Relaxed surfaces of CrZn6Al12W4Mo (Pm)

Miller indices refer to the conventional cell with roughly a = 4.9 Å, b = 5.3 Å, c = 13.4 Å, beta = 94.7°. A slab's termination, or an adsorbate's site, needn't be the most stable one. Unless it was free, the lattice is the bulk crystal's, which may come from another functional.

A (001) slab (12 Al, 1 Cr, 1 Mo, 4 W and 6 Zn atoms), relaxed in RPBE with the first 12 atoms held:
24
Lattice="4.9558 0 0 0 5.3864 0 0 0 26.0946" pbc="T T F"
Zn 0.645 2.693 5.918
Al 3.188 1.293 6.099
Al 3.188 4.094 6.099
Cr 0.757 0 6.301
Al 4.705 1.346 8.332
Al 4.705 4.041 8.332
Zn 2.22 0 8.364
W 2.212 2.693 8.352
W 3.662 0 10.627
Al 1.19 1.345 10.633
Zn 3.676 2.693 10.632
Al 1.19 4.041 10.633
Zn 0.163 0 12.918
Al 2.639 1.347 12.904
W 0.158 2.693 12.882
Al 2.639 4.04 12.904
Zn 1.587 2.693 15.146
W 1.617 0 15.198
Al 4.075 1.345 15.195
Al 4.075 4.042 15.195
Mo 3.075 2.693 17.304
Al 0.626 1.393 17.434
Al 0.626 3.993 17.434
Zn 3.163 0 17.691

A (001) slab with H added as an adsorbate (24 Al, 2 Cr, 1 H, 2 Mo, 8 W and 12 Zn atoms), relaxed in RPBE with the first 24 atoms held:
49
Lattice="4.9558 5.3864 0 -4.9558 5.3864 0 0 0 26.0946" pbc="T T F"
Zn -1.781 5.386 5.908
Zn 3.175 5.386 5.908
Al 0.638 1.393 6.159
Al 0.638 3.994 6.159
Al 0.638 6.779 6.159
Al 0.638 9.38 6.159
Mo -1.867 2.693 6.287
Mo -1.867 8.08 6.287
Al -0.872 1.344 8.399
Zn 1.602 2.693 8.44
Al -0.872 4.043 8.399
W -3.333 5.386 8.399
W 1.623 5.386 8.399
Al -0.872 6.73 8.399
Zn 1.602 8.08 8.44
Al -0.872 9.429 8.399
W 0.168 2.693 10.693
Al -2.31 4.038 10.693
Al 2.646 4.038 10.693
Zn -4.789 5.386 10.69
Zn 0.167 5.386 10.69
Al -2.31 6.735 10.693
Al 2.646 6.735 10.693
W 0.168 8.08 10.693
W -1.279 5.386 12.935
W 3.675 5.386 12.945
Al 1.19 1.346 12.965
Zn -1.288 2.692 12.984
Al 1.198 4.039 12.956
Al 1.198 6.734 12.956
Zn -1.288 8.081 12.984
Al 1.19 9.427 12.965
Al -0.245 4.046 15.227
Zn -2.721 5.386 15.213
Zn 2.231 5.386 15.226
Al -0.245 6.727 15.227
Al -0.253 1.349 15.265
W 2.205 2.687 15.264
W 2.205 8.085 15.264
Al -0.253 9.424 15.265
Cr -4.171 5.386 17.291
Cr 0.719 5.386 17.264
Al -1.718 4.077 17.459
Al 3.189 4.102 17.501
Al -1.718 6.696 17.459
Al 3.189 6.671 17.501
Zn 0.638 2.693 17.682
Zn 0.638 8.08 17.682
H -2.862 5.386 18.429

A (001) slab with H added as an adsorbate (24 Al, 2 Cr, 1 H, 2 Mo, 8 W and 12 Zn atoms), relaxed in RPBE with the first 24 atoms held:
49
Lattice="4.9558 5.3864 0 -4.9558 5.3864 0 0 0 26.0946" pbc="T T F"
Zn 0.645 2.693 5.918
Zn 0.645 8.08 5.918
Al -1.768 4.094 6.099
Al 3.188 4.094 6.099
Al -1.768 6.679 6.099
Al 3.188 6.679 6.099
Cr -4.199 5.386 6.301
Cr 0.757 5.386 6.301
Al -0.251 1.346 8.332
Al -0.251 4.041 8.332
Al -0.251 6.732 8.332
Al -0.251 9.427 8.332
W 2.212 2.693 8.352
Zn -2.735 5.386 8.364
Zn 2.22 5.386 8.364
W 2.212 8.08 8.352
Al 1.19 1.345 10.633
Zn -1.28 2.693 10.632
Al 1.19 4.041 10.633
W -1.293 5.386 10.627
W 3.662 5.386 10.627
Al 1.19 6.731 10.633
Zn -1.28 8.08 10.632
Al 1.19 9.428 10.633
W 0.158 2.693 12.877
Al -2.317 4.041 12.897
Al 2.643 4.04 12.903
Zn -4.787 5.386 12.924
Zn 0.169 5.387 12.924
Al -2.313 6.733 12.903
Al 2.639 6.732 12.897
W 0.158 8.08 12.884
Zn 1.585 2.693 15.14
Zn 1.585 8.08 15.142
Al -0.877 1.35 15.172
Al -0.877 4.037 15.172
W -3.324 5.394 15.215
W 1.631 5.379 15.215
Al -0.869 6.721 15.193
Al -0.869 9.438 15.193
Mo -1.871 2.693 17.272
Mo -1.91 8.08 17.304
Al 0.593 1.384 17.425
Al 0.593 4.003 17.425
Al 0.621 6.788 17.433
Al 0.621 9.371 17.433
Zn -1.774 5.384 17.693
Zn 3.182 5.388 17.693
H 1.706 2.693 18.54

A (001) slab with H added as an adsorbate (24 Al, 2 Cr, 1 H, 2 Mo, 8 W and 12 Zn atoms), relaxed in RPBE with the first 24 atoms held:
49
Lattice="4.9558 5.3864 0 -4.9558 5.3864 0 0 0 26.0946" pbc="T T F"
Zn 0.645 2.693 5.918
Zn 0.645 8.08 5.918
Al -1.768 4.094 6.099
Al 3.188 4.094 6.099
Al -1.768 6.679 6.099
Al 3.188 6.679 6.099
Cr -4.199 5.386 6.301
Cr 0.757 5.386 6.301
Al -0.251 1.346 8.332
Al -0.251 4.041 8.332
Al -0.251 6.732 8.332
Al -0.251 9.427 8.332
W 2.212 2.693 8.352
Zn -2.735 5.386 8.364
Zn 2.22 5.386 8.364
W 2.212 8.08 8.352
Al 1.19 1.345 10.633
Zn -1.28 2.693 10.632
Al 1.19 4.041 10.633
W -1.293 5.386 10.627
W 3.662 5.386 10.627
Al 1.19 6.731 10.633
Zn -1.28 8.08 10.632
Al 1.19 9.428 10.633
W 0.16 2.693 12.881
Al -2.312 4.041 12.9
Al 2.643 4.038 12.901
Zn -4.786 5.387 12.92
Zn 0.168 5.387 12.922
Al -2.312 6.731 12.901
Al 2.64 6.731 12.894
W 0.157 8.08 12.885
Zn 1.596 2.698 15.142
Zn 1.594 8.084 15.135
Al -0.883 1.351 15.171
Al -0.866 4.039 15.184
W -3.327 5.397 15.213
W 1.627 5.379 15.209
Al -0.876 6.728 15.195
Al -0.854 9.442 15.18
Mo -1.884 2.695 17.281
Mo -1.92 8.038 17.331
Al 0.574 1.393 17.414
Al 0.638 6.792 17.416
Al 0.617 9.385 17.441
Al 0.623 3.988 17.463
Zn -1.726 5.351 17.675
Zn 3.156 5.362 17.681
H -2.782 6.979 18.546
